Relaxed surfaces of K2PtCl6 (Fm-3m)

Miller indices refer to the conventional cell with roughly a = 9.7 Å. A slab's termination, or an adsorbate's site, needn't be the most stable one. Unless it was free, the lattice is the bulk crystal's, which may come from another functional.

A (111) slab (18 Cl, 6 K and 3 Pt atoms), relaxed in r2SCAN+rVV10:
27
Lattice="6.8867 0 0 -3.4433 5.964 0 0 0 29.6174" pbc="T T F"
Cl 0 1.915 7.918
Cl -1.785 5.006 7.918
Cl 1.785 5.006 7.918
K 3.443 1.988 8.14
Pt 0 0 9.239
Cl 1.639 0.946 10.604
Cl 5.248 0.946 10.604
K 0 3.976 10.617
Cl 3.443 4.072 10.604
K 0 0 13.442
Cl -1.649 3.024 13.471
Cl 1.649 3.024 13.471
Cl 0 5.88 13.471
Pt 0 3.976 14.809
Cl 0 2.072 16.146
Cl -1.649 4.928 16.146
Cl 1.649 4.928 16.146
K 3.443 1.988 16.176
Cl 1.805 1.042 19.014
Cl 5.082 1.042 19.014
Cl 3.443 3.88 19.014
K 0 3.976 19
Pt 3.443 1.988 20.379
K 0 0 21.477
Cl 3.443 0.073 21.699
Cl 1.785 2.946 21.699
Cl 5.102 2.946 21.699

A (331) slab (30 Cl, 10 K and 5 Pt atoms), relaxed in r2SCAN+rVV10:
45
Lattice="6.8867 0 0 3.4433 15.0092 0 0 0 27.7046" pbc="T T F"
Cl 1.675 1.251 7.902
Cl 5.211 1.251 7.902
Cl 6.887 3.89 8.949
K 3.443 3.835 9.078
Pt 6.887 1.617 9.463
Cl 1.786 6.767 10.036
Cl 5.101 6.767 10.036
Cl 3.443 14.362 10.03
K 6.887 14.566 10.065
Cl 1.638 2.007 11.091
Cl 5.248 2.007 11.091
Cl 3.443 9.408 11.16
K 6.887 9.279 11.343
Pt 3.443 7.127 11.626
K 6.887 4.773 12.148
Cl 3.443 4.855 12.142
Cl 5.251 12.243 12.242
Cl 8.522 12.243 12.242
K 6.887 0.007 13.287
Cl 1.803 7.456 13.252
Cl 5.084 7.456 13.252
Cl 6.887 14.9 13.302
Pt 6.887 12.639 13.852
K 3.443 10.262 14.418
Cl 6.887 10.378 14.402
Cl 1.641 2.814 14.453
Cl 5.246 2.814 14.453
Cl 5.251 13.036 15.462
Cl 8.522 13.036 15.462
Cl 6.887 5.414 15.562
K 3.443 5.497 15.556
Pt 6.887 3.143 16.079
K 3.443 0.991 16.362
Cl 6.887 0.861 16.544
Cl 5.082 8.263 16.614
Cl 8.692 8.263 16.614
K 6.887 10.713 17.64
Cl 1.658 3.503 17.669
Cl 5.229 3.503 17.669
Cl 3.443 10.917 17.674
Pt 3.443 8.652 18.241
K 6.887 6.434 18.627
Cl 3.443 6.38 18.755
Cl 5.119 9.019 19.802
Cl 8.655 9.019 19.802

A (110) slab (18 Cl, 6 K and 3 Pt atoms), relaxed in r2SCAN+rVV10:
27
Lattice="6.8867 0 0 0 9.7392 0 0 0 25.7418" pbc="T T F"
Cl 1.676 0 7.886
Cl 5.21 0 7.886
Pt 0 0 9.489
Cl 0 2.332 9.517
Cl 0 7.407 9.517
K 3.443 2.168 9.625
K 3.443 7.571 9.625
Cl 1.636 0 11.163
Cl 5.251 0 11.163
Cl 1.807 4.87 11.213
Cl 5.08 4.87 11.213
K 0 2.451 12.871
Cl 3.443 2.544 12.871
Pt 3.443 4.87 12.871
Cl 3.443 7.195 12.871
K 0 7.288 12.871
Cl 1.807 4.87 14.529
Cl 5.08 4.87 14.529
Cl 1.636 0 14.579
Cl 5.251 0 14.579
K 3.443 2.168 16.117
K 3.443 7.571 16.117
Cl 0 2.332 16.224
Cl 0 7.407 16.224
Pt 0 0 16.253
Cl 1.676 0 17.856
Cl 5.21 0 17.856

A (100) slab (18 Cl, 6 K and 3 Pt atoms), relaxed in r2SCAN+rVV10:
27
Lattice="6.8867 0 0 0 6.8867 0 0 0 30.1688" pbc="T T F"
Cl 3.443 3.443 7.92
K 3.443 0 8.39
Cl 1.794 1.797 10.299
Cl 5.093 1.797 10.299
Pt 3.443 3.443 10.261
Cl 1.794 5.09 10.299
Cl 5.093 5.09 10.299
K 0 3.443 12.633
Cl 3.443 3.443 12.588
K 3.443 0 12.738
Cl 0 0 12.759
Pt 0 0 15.084
Cl 1.644 1.648 15.084
Cl 5.242 1.648 15.084
Cl 1.644 5.238 15.084
Cl 5.242 5.238 15.084
Cl 0 0 17.41
K 3.443 0 17.431
K 0 3.443 17.536
Cl 3.443 3.443 17.581
Cl 1.794 1.797 19.87
Cl 5.093 1.797 19.87
Pt 3.443 3.443 19.908
Cl 1.794 5.09 19.87
Cl 5.093 5.09 19.87
K 3.443 0 21.779
Cl 3.443 3.443 22.249

A (111) slab (24 Cl, 8 K and 4 Pt atoms), relaxed in r2SCAN+rVV10 with the first 10 atoms held:
36
Lattice="6.8867 0 0 -3.4433 5.964 0 0 0 35.2403" pbc="T T F"
Pt 0 3.976 14.809
K 3.443 1.988 16.214
Cl 0 2.074 16.154
Cl -1.648 4.927 16.154
Cl 1.648 4.927 16.154
K 0 3.976 19.026
Cl 1.796 1.037 19.086
Cl 5.091 1.037 19.086
Cl 3.443 3.89 19.086
Pt 3.443 1.988 20.432
Cl 0 1.915 7.918
Cl -1.785 5.006 7.918
Cl 1.785 5.006 7.918
K 3.443 1.988 8.14
Pt 0 0 9.239
Cl 1.639 0.946 10.604
Cl 5.248 0.946 10.604
K 0 3.976 10.617
Cl 3.443 4.072 10.604
K 0 0 13.442
Cl -1.649 3.024 13.471
Cl 1.649 3.024 13.471
Cl 0 5.88 13.471
K 0 0 21.799
Cl 3.443 0.084 21.769
Cl 1.794 2.94 21.769
Cl 5.092 2.94 21.769
Cl 0 1.892 24.637
K 3.443 1.988 24.623
Cl -1.805 5.018 24.637
Cl 1.805 5.018 24.637
Pt 0 0 26.002
K 0 3.976 27.1
Cl 1.659 0.958 27.322
Cl 5.228 0.958 27.322
Cl 3.443 4.049 27.322
